Relaxed crystal structures

Co12Ni17 (I-43m), relaxed in r2SCAN:
{"group": "I-43m", "cell": {"a": 8.555}, "sites": [["Co", "24g", 0.0917, 0.0917, 0.7189], ["Ni", "2a", 0, 0, 0], ["Ni", "8c", 0.1756, 0.1756, 0.1756], ["Ni", "24g", 0.1421, 0.1421, 0.46]]}

K4Mg25 (I-43m), relaxed in r2SCAN:
{"group": "I-43m", "cell": {"a": 11.574}, "sites": [["Mg", "24g", 0.0929, 0.0929, 0.7172], ["Mg", "2a", 0, 0, 0], ["K", "8c", 0.1823, 0.1823, 0.1823], ["Mg", "24g", 0.1379, 0.1379, 0.4662]]}

K4Li25 (I-43m), relaxed in r2SCAN:
{"group": "I-43m", "cell": {"a": 11.701}, "sites": [["Li", "24g", 0.0946, 0.0946, 0.7147], ["Li", "2a", 0, 0, 0], ["K", "8c", 0.1825, 0.1825, 0.1825], ["Li", "24g", 0.1291, 0.1291, 0.4682]]}

Mg4Re25 (I-43m), relaxed in r2SCAN:
{"group": "I-43m", "cell": {"a": 9.599}, "sites": [["Re", "24g", 0.0928, 0.0928, 0.7157], ["Re", "2a", 0, 0, 0], ["Mg", "8c", 0.1785, 0.1785, 0.1785], ["Re", "24g", 0.1418, 0.1418, 0.4624]]}

Ca4Re25 (I-43m), relaxed in r2SCAN:
{"group": "I-43m", "cell": {"a": 9.738}, "sites": [["Re", "24g", 0.0929, 0.0929, 0.7157], ["Re", "2a", 0, 0, 0], ["Ca", "8c", 0.183, 0.183, 0.183], ["Re", "24g", 0.1403, 0.1403, 0.4661]]}

Re25Cd4 (I-43m), no spin, relaxed in r2SCAN:
{"group": "I-43m", "cell": {"a": 9.646}, "sites": [["Re", "24g", 0.0928, 0.0928, 0.7144], ["Re", "2a", 0, 0, 0], ["Cd", "8c", 0.1756, 0.1756, 0.1756], ["Re", "24g", 0.1421, 0.1421, 0.4634]]}

Mg4W13Ru12 (I-43m), no spin, relaxed in r2SCAN:
{"group": "I-43m", "cell": {"a": 9.618}, "sites": [["Ru", "24g", 0.0916, 0.0916, 0.7176], ["W", "2a", 0, 0, 0], ["Mg", "8c", 0.1738, 0.1738, 0.1738], ["W", "24g", 0.1494, 0.1494, 0.4666]]}

Re25Ga4 (I-43m), relaxed in r2SCAN:
{"group": "I-43m", "cell": {"a": 9.548}, "sites": [["Re", "24g", 0.0927, 0.0927, 0.7146], ["Re", "2a", 0, 0, 0], ["Ga", "8c", 0.1707, 0.1707, 0.1707], ["Re", "24g", 0.141, 0.141, 0.4564]]}

Re25Ge4 (I-43m), relaxed in r2SCAN:
{"group": "I-43m", "cell": {"a": 9.553}, "sites": [["Re", "24g", 0.0925, 0.0925, 0.7136], ["Re", "2a", 0, 0, 0], ["Ge", "8c", 0.1661, 0.1661, 0.1661], ["Re", "24g", 0.1413, 0.1413, 0.4523]]}

TaRe24Ga4 (I-43m), relaxed in r2SCAN:
{"group": "I-43m", "cell": {"a": 9.566}, "sites": [["Re", "24g", 0.093, 0.093, 0.7144], ["Ta", "2a", 0, 0, 0], ["Ga", "8c", 0.1739, 0.1739, 0.1739], ["Re", "24g", 0.1405, 0.1405, 0.4563]]}

TiRe24Ga4 (I-43m), relaxed in r2SCAN:
{"group": "I-43m", "cell": {"a": 9.562}, "sites": [["Re", "24g", 0.0929, 0.0929, 0.7143], ["Ti", "2a", 0, 0, 0], ["Ga", "8c", 0.1702, 0.1702, 0.1702], ["Re", "24g", 0.1407, 0.1407, 0.4564]]}

TaTc24Sn4 (I-43m), no spin, relaxed in r2SCAN:
{"group": "I-43m", "cell": {"a": 9.596}, "sites": [["Tc", "24g", 0.0901, 0.0901, 0.7158], ["Ta", "2a", 0, 0, 0], ["Sn", "8c", 0.1824, 0.1824, 0.1824], ["Tc", "24g", 0.1433, 0.1433, 0.467]]}

TaTc24Ge4 (I-43m), no spin, relaxed in r2SCAN:
{"group": "I-43m", "cell": {"a": 9.464}, "sites": [["Tc", "24g", 0.0913, 0.0913, 0.7147], ["Ta", "2a", 0, 0, 0], ["Ge", "8c", 0.1765, 0.1765, 0.1765], ["Tc", "24g", 0.1427, 0.1427, 0.4564]]}

W13Re12Ga4 (I-43m), no spin, relaxed in r2SCAN:
{"group": "I-43m", "cell": {"a": 9.685}, "sites": [["Re", "24g", 0.0924, 0.0924, 0.7148], ["W", "2a", 0, 0, 0], ["Ga", "8c", 0.1655, 0.1655, 0.1655], ["W", "24g", 0.1427, 0.1427, 0.457]]}

TaRe24Al4 (I-43m), no spin, relaxed in r2SCAN:
{"group": "I-43m", "cell": {"a": 9.564}, "sites": [["Re", "24g", 0.0927, 0.0927, 0.7154], ["Ta", "2a", 0, 0, 0], ["Al", "8c", 0.1783, 0.1783, 0.1783], ["Re", "24g", 0.1407, 0.1407, 0.4585]]}

ZrRe24Ga4 (I-43m), relaxed in r2SCAN:
{"group": "I-43m", "cell": {"a": 9.586}, "sites": [["Re", "24g", 0.0932, 0.0932, 0.7135], ["Zr", "2a", 0, 0, 0], ["Ga", "8c", 0.175, 0.175, 0.175], ["Re", "24g", 0.1403, 0.1403, 0.4565]]}

ZrRe12Tc12Ge4 (I-43m), relaxed in r2SCAN:
{"group": "I-43m", "cell": {"a": 9.549}, "sites": [["Re", "24g", 0.0926, 0.0926, 0.7127], ["Zr", "2a", 0, 0, 0], ["Ge", "8c", 0.1769, 0.1769, 0.1769], ["Tc", "24g", 0.1412, 0.1412, 0.4536]]}
